Relaxed structures from a DFT study of the reaction O-SiH(NMe2)2* + H → O-Si(NMe2)2* + H2 (hydrogen abstraction by a radical; following O-H* + SiH(NMe2)3 → O-SiH(NMe2)2* + HNMe2; the grafted Si is bonded to one O of the surface) on α-cristobalite SiO2(101) with 4.9 single silanols per nm²

They can include metastable forms and reference structures, such as a clean host or a free molecule. Learned potentials proposed many of the starting structures, and made any amorphous part.

A slab (C4H27N2O64Si33, net moment 1 μB), relaxed in r2SCAN+rVV10 with the first 40 atoms held:
130
Lattice="12.8567 0 0 -2.0524 12.6918 0 0 0 25" pbc="T T F"
H 7.08 2.814 6
H 3.353 5.987 6
H -0.375 9.16 6
H 8.755 12.333 6
H 1.73 0.184 6.474
H 10.859 3.357 6.474
H 7.132 6.53 6.474
H 3.405 9.703 6.474
O 5.86 1.102 7.332
O 2.133 4.275 7.332
O 11.262 7.448 7.332
O 7.535 10.621 7.332
Si 6.589 2.542 7.355
Si 2.862 5.715 7.355
Si -0.866 8.888 7.355
Si 8.264 12.061 7.355
Si 2.254 0.294 7.843
O 9.266 0.518 7.774
Si 11.383 3.467 7.843
O 5.539 3.691 7.774
Si 7.656 6.64 7.843
O 1.812 6.864 7.774
Si 3.929 9.813 7.843
O 10.942 10.037 7.774
O 0 2.816 7.898
O 9.129 5.989 7.898
O 5.402 9.162 7.898
O 1.675 12.335 7.898
Si 5.232 0.017 8.345
O 2.383 1.84 8.29
Si 1.505 3.19 8.345
O 11.512 5.013 8.29
Si 10.634 6.363 8.345
O 7.785 8.186 8.29
Si 6.907 9.536 8.345
O 4.058 11.358 8.29
O 7.806 2.577 8.414
O 4.078 5.75 8.414
O 0.351 8.923 8.414
O 9.48 12.096 8.414
Si 9.107 1.721 8.848
O 10.408 2.677 8.864
Si 5.377 4.889 8.853
O 6.678 5.847 8.865
Si 1.651 8.068 8.861
O 2.957 9.018 8.863
Si 10.776 11.238 8.851
O -0.775 12.19 8.866
O 5.276 0.663 9.816
O 1.537 3.827 9.827
O 10.663 6.999 9.825
O 6.893 10.169 9.833
O 8.929 1.146 10.346
O 5.187 4.284 10.341
O 10.537 10.67 10.343
O 1.468 7.542 10.381
Si 4.595 0.38 11.244
O 0.086 2.153 11.233
O 9.176 5.348 11.228
O 1.785 11.643 11.189
Si 0.875 3.568 11.269
Si 9.985 6.752 11.262
O 5.5 8.504 11.308
Si 6.268 9.93 11.301
O 3.551 1.572 11.563
O -0.136 4.779 11.611
O 8.98 7.966 11.599
O 5.251 11.125 11.687
Si 9.412 1.372 11.874
Si 5.652 4.482 11.88
Si 1.926 7.733 11.928
Si 11.063 10.857 11.862
O -0.319 10.233 12.005
O 10.875 0.75 12.135
O 7.134 3.891 12.137
O 9.536 2.94 12.242
O 5.747 6.047 12.243
O 3.395 7.116 12.172
O -1.664 12.419 12.261
O 5.751 0.426 12.373
Si 12.426 1.112 12.371
O 2.032 3.562 12.402
Si 8.675 4.299 12.363
O 11.14 6.747 12.395
Si 4.955 7.442 12.412
O 2.025 9.284 12.38
O 7.462 9.967 12.39
Si 1.194 10.676 12.361
Si 3.345 2.671 12.734
O 8.349 0.616 12.823
O 4.617 3.669 12.828
Si -0.384 5.902 12.752
Si 8.764 9.085 12.752
O 10.047 10.066 12.844
Si 5.036 12.297 12.78
O 0.87 6.917 12.85
O 1.28 11.507 13.743
O -0.2 1.799 13.834
O 8.894 4.98 13.832
O 5.183 8.031 13.905
H 3.222 0.936 14.119
O 3.039 1.89 14.132
H 0.707 1.752 14.168
H 9.803 4.953 14.162
O -0.726 5.172 14.17
H 6.093 8.198 14.182
O 8.416 8.355 14.166
O 4.807 11.681 14.247
H -0.379 4.282 14.299
H 8.729 7.452 14.286
H 6.364 1.686 14.379
H 1.928 11.276 14.496
H 3.588 9.172 15.082
C 6.379 1.92 15.44
H 1.861 9.082 15.46
H 5.594 2.664 15.614
H 7.345 2.38 15.683
C 2.824 9.48 15.795
Si 4.3 11.799 15.796
N 2.746 10.947 15.864
N 6.12 0.742 16.252
H 0.776 10.956 16.569
H 3.057 9.041 16.771
C 1.747 11.378 16.844
H 1.665 12.464 16.84
C 6.018 1.058 17.667
H 5.152 1.703 17.857
H 1.986 11.039 17.86
H 6.914 1.579 18.025
H 5.904 0.149 18.261
